Relaxed surfaces of Ba2IrO4 (I4/mmm)

Miller indices refer to the conventional cell with roughly a = 4.0 Å, c = 13.3 Å. A slab's termination, or an adsorbate's site, needn't be the most stable one. Unless it was free, the lattice is the bulk crystal's, which may come from another functional.

A (001) slab (8 Ba, 4 Ir and 16 O atoms, net moment 3.1 μB), relaxed in r2SCAN:
28
Lattice="5.6753 0 0 0 5.6753 0 0 0 26.6075" pbc="T T F"
O 2.828 2.835 7.873
Ba 5.666 2.835 7.93
Ba 2.828 5.672 7.93
O 5.666 5.672 7.873
O 4.005 1.173 9.888
O 1.167 1.659 9.888
Ir 2.828 2.835 9.901
O 4.49 4.01 9.888
O 1.652 4.496 9.888
Ir 5.666 5.672 9.901
Ba 5.666 2.835 11.894
Ba 2.828 5.672 11.894
O 2.828 2.835 11.961
O 5.666 5.672 11.961
O 5.666 2.835 14.627
O 2.828 5.672 14.627
Ba 2.828 2.835 14.694
Ba 5.666 5.672 14.694
O 4.49 1.173 16.7
O 1.652 1.659 16.7
Ir 5.666 2.835 16.687
O 4.005 4.01 16.7
O 1.167 4.496 16.7
Ir 2.828 5.672 16.687
Ba 2.828 2.835 18.658
O 5.666 2.835 18.715
O 2.828 5.672 18.715
Ba 5.666 5.672 18.658

A (110) slab (8 Ba, 4 Ir and 16 O atoms, net moment 3.4 μB), relaxed in r2SCAN:
28
Lattice="5.6753 0 0 -2.8376 6.6813 0 0 0 27.1506" pbc="T T F"
O 1.263 0 7.981
Ir 5.475 0 9.092
Ba 2.657 1.917 9.246
O -0.196 1.963 9.238
O 2.642 4.718 9.238
Ba -0.18 4.764 9.246
O 4.206 0 10.577
O 1.576 0 10.894
Ba 0.123 1.924 12.132
O 2.98 2.073 12.104
O 0.142 4.608 12.104
Ba 2.961 4.758 12.132
Ir 3.008 0 12.16
O 4.56 0 13.506
O 1.722 0 13.645
Ir 0.17 0 14.991
Ba 2.961 1.924 15.019
O 0.142 2.073 15.046
O 2.98 4.608 15.046
Ba 0.123 4.758 15.019
O 4.414 0 16.257
O 1.368 0 16.573
Ba -0.18 1.917 17.905
O 2.642 1.963 17.912
O -0.196 4.718 17.912
Ba 2.657 4.764 17.905
Ir 2.637 0 18.058
O 4.1 0 19.17

A (312) slab (18 Ba, 9 Ir and 36 O atoms, net moment 12.9 μB), relaxed in r2SCAN with the first 23 atoms held:
63
Lattice="7.259 0 0 2.8218 11.8893 0 0 0 26.6584" pbc="T T F"
Ir 2.822 9.18 11.278
Ba 6.827 3.902 11.64
O 4.721 9.889 11.663
O 5.595 1.411 11.901
O 3.376 7.355 11.901
O 2.032 4.822 12.14
Ba 7.185 10.808 12.162
Ir 3.931 5.531 12.525
Ba 0.678 0.253 12.887
O 5.83 6.239 12.91
O 4.486 3.706 13.148
O 9.526 9.651 13.148
O 3.141 1.172 13.386
Ba 8.294 7.159 13.409
Ir 5.04 1.881 13.771
Ba 4.609 8.493 14.134
O 6.939 2.59 14.156
O 5.595 0.056 14.395
O 3.376 6.001 14.395
O 7.073 9.412 14.633
Ba 2.144 3.509 14.656
Ir 8.972 10.121 15.018
Ba 5.718 4.843 15.38
Ba 0.723 2.827 7.928
O 4.508 6.026 7.931
O 6.916 0.475 8.25
Ba 8.448 10.012 8.331
O 3.25 3.722 8.415
Ir 5.063 4.368 8.419
O 6.244 9.326 8.373
O 6.883 4.99 8.849
Ba 4.772 11.048 9.151
O 5.701 2.702 9.377
Ba 2.313 6.197 9.547
O 3.314 8.702 9.483
O 4.402 0.192 9.707
Ir 6.223 0.913 10.002
Ba 5.765 7.518 9.954
O 0.826 1.709 10.39
O 9.585 10.997 10.719
Ba 3.337 2.537 10.847
O 4.442 5.097 10.789
O 8.244 8.435 10.884
O 3.609 10.841 15.478
O 4.516 2.267 15.559
O 2.183 8.293 15.601
Ba 6.078 11.8 15.862
O 8.123 5.754 15.972
Ir 2.772 6.528 16.305
O 4.639 7.369 16.611
Ba 6.678 1.243 16.765
O 8.435 10.6 16.84
O 3.414 4.781 16.863
Ba 7.099 8.236 17.122
O 1.863 2.621 17.3
Ir 3.693 3.12 17.9
Ba 3.361 9.3 17.915
O 5.578 3.5 17.999
O 2.048 7.051 18.074
Ba 8.157 4.687 18.403
O 3.723 1.495 18.82
O 5.788 9.926 18.839
Ir 6.15 11.662 19.049

A (100) slab (12 Ba, 6 Ir and 24 O atoms, net moment 9.7 μB), relaxed in r2SCAN:
42
Lattice="4.013 0 0 0 13.3627 0 0 0 25.8326" pbc="T T F"
Ir 0 0 7.603
O 2.007 6.681 7.591
O 2.007 0 7.718
Ba 0 4.69 7.809
Ba 0 8.673 7.809
O 0 1.904 7.877
O 0 11.459 7.877
O 2.007 4.577 9.581
O 0 6.681 9.643
Ir 2.007 6.681 9.609
O 2.007 8.786 9.581
Ba 2.007 1.798 9.819
Ba 2.007 11.565 9.819
O 0 0 10.275
O 2.007 6.681 11.641
Ba 0 4.714 11.782
Ba 0 8.648 11.782
O 2.007 0 12.141
O 0 2.047 12.111
O 0 11.316 12.111
Ir 0 0 12.164
O 2.007 4.634 13.721
O 0 6.681 13.692
Ir 2.007 6.681 13.669
O 2.007 8.728 13.721
Ba 2.007 1.967 14.051
Ba 2.007 11.396 14.051
O 0 0 14.191
O 2.007 6.681 15.557
Ba 0 4.884 16.013
Ba 0 8.479 16.013
Ir 0 0 16.224
O 2.007 0 16.189
O 0 2.104 16.251
O 0 11.258 16.251
Ba 2.007 1.992 18.023
O 2.007 4.778 17.956
O 2.007 8.585 17.956
Ba 2.007 11.371 18.023
O 0 6.681 18.115
O 0 0 18.242
Ir 2.007 6.681 18.23

A (310) slab (18 Ba, 9 Ir and 36 O atoms, net moment 8.8 μB), relaxed in r2SCAN with the first 23 atoms held:
63
Lattice="9.2142 0 0 0.4753 9.2019 0 0 0 27.2213" pbc="T T F"
O 8.777 0.46 11.707
O 4.408 5.061 11.707
Ba 2.282 0.417 12.342
O 4.223 2.26 12.342
Ir 5.719 3.681 12.342
O 7.215 5.101 12.342
Ba 9.156 6.945 12.342
O 7.029 2.3 12.976
O 2.66 6.901 12.976
Ir 8.34 0.92 13.611
O 0.622 2.341 13.611
Ba 2.563 4.184 13.611
Ba 5.379 6.858 13.611
O 7.32 8.701 13.611
O 5.282 4.141 14.245
O 0.912 8.742 14.245
Ba 5.185 1.424 14.88
Ba 8 4.097 14.88
O 0.727 5.941 14.88
Ir 2.223 7.362 14.88
O 3.719 8.782 14.88
O 7.903 1.38 15.514
O 3.534 5.981 15.514
O 5.305 1.703 7.957
O 7.715 3.992 7.957
O 1.116 8.527 7.997
Ir 6.973 2.36 8.088
Ba 0.781 6.111 8.563
Ba 3.547 8.737 8.563
O 3.53 5.986 9.073
O 7.954 1.327 9.278
Ir 0.541 9.133 9.741
O 1.623 1.329 9.814
Ba 3.49 3.293 9.815
Ba 6.22 5.887 9.815
O 8.279 7.649 9.814
O 6.109 3.269 10.511
O 1.808 7.798 10.502
O 1.602 4.971 10.944
O 4.643 7.858 10.944
Ir 3.119 6.418 11.005
Ba 6.132 0.497 11.077
Ba 8.877 3.104 11.077
Ir 4.816 4.631 16.24
Ba 1.216 1.434 16.283
O 3.294 3.206 16.285
O 6.317 6.078 16.285
Ba 8.195 8.062 16.283
O 1.778 7.83 16.633
O 6.109 3.27 16.898
O 5.733 0.675 17.617
O 8.719 3.511 17.617
Ba 1.63 5.346 17.607
Ba 4.266 7.85 17.607
Ir 7.284 2.033 17.832
O 4.382 5.088 18.122
O 8.446 0.809 18.599
Ba 4.103 2.365 18.644
Ba 7.116 5.226 18.644
O 2.008 0.684 18.734
O 8.903 7.232 18.734
Ir 1.012 8.637 19.04
O 2.254 7.329 19.348

A (310) slab (18 Ba, 9 Ir and 36 O atoms, net moment 7.1 μB), relaxed in r2SCAN with the first 28 atoms held:
63
Lattice="9.2142 0 0 0.4753 9.2019 0 0 0 26.5868" pbc="T T F"
O 7.029 2.3 11.073
O 2.66 6.901 11.073
Ir 8.34 0.92 11.707
O 0.622 2.341 11.707
Ba 2.563 4.184 11.707
Ba 5.379 6.858 11.707
O 7.32 8.701 11.707
O 5.282 4.141 12.342
O 0.912 8.742 12.342
Ba 5.185 1.424 12.976
Ba 8 4.097 12.976
O 0.727 5.941 12.976
Ir 2.223 7.362 12.976
O 3.719 8.782 12.976
O 7.903 1.38 13.611
O 3.534 5.981 13.611
Ba 1.408 1.337 14.245
O 3.349 3.18 14.245
Ir 4.845 4.601 14.245
O 6.341 6.022 14.245
Ba 8.282 7.865 14.245
O 6.156 3.221 14.88
O 1.786 7.822 14.88
O 5.97 0.42 15.514
Ir 7.466 1.84 15.514
O 8.962 3.261 15.514
Ba 1.689 5.104 15.514
Ba 4.505 7.778 15.514
O 2.398 7.178 7.185
Ir 1.151 8.491 7.562
O 1.452 0.921 7.763
O 8.695 7.799 7.763
Ba 3.52 3.104 7.999
Ba 6.408 5.847 7.999
O 6.207 3.166 8.419
Ir 3.335 6.191 8.575
O 1.851 4.817 8.856
O 4.784 7.602 8.856
Ba 6.177 0.459 9.219
Ba 8.912 3.057 9.219
O 4.423 5.045 9.833
O 8.745 0.494 9.857
O 4.236 2.169 10.3
Ir 5.742 3.656 10.349
O 7.305 5.083 10.3
Ba 2.296 0.233 10.421
Ba 9.339 6.921 10.421
O 8.799 0.437 16.032
O 4.458 5.008 16.006
O 2.252 0.61 16.747
O 8.965 6.985 16.747
Ir 1.311 8.322 16.833
Ba 4.341 2.479 16.935
Ba 6.99 4.994 16.935
O 7.079 2.248 17.416
O 2.523 7.046 17.548
Ba 0.583 2.249 17.98
O 2.449 4.337 18.007
O 5.232 6.98 18.007
Ba 7.413 8.736 17.98
Ir 3.757 5.746 18.291
O 0.711 8.954 18.517
O 4.964 4.475 18.766
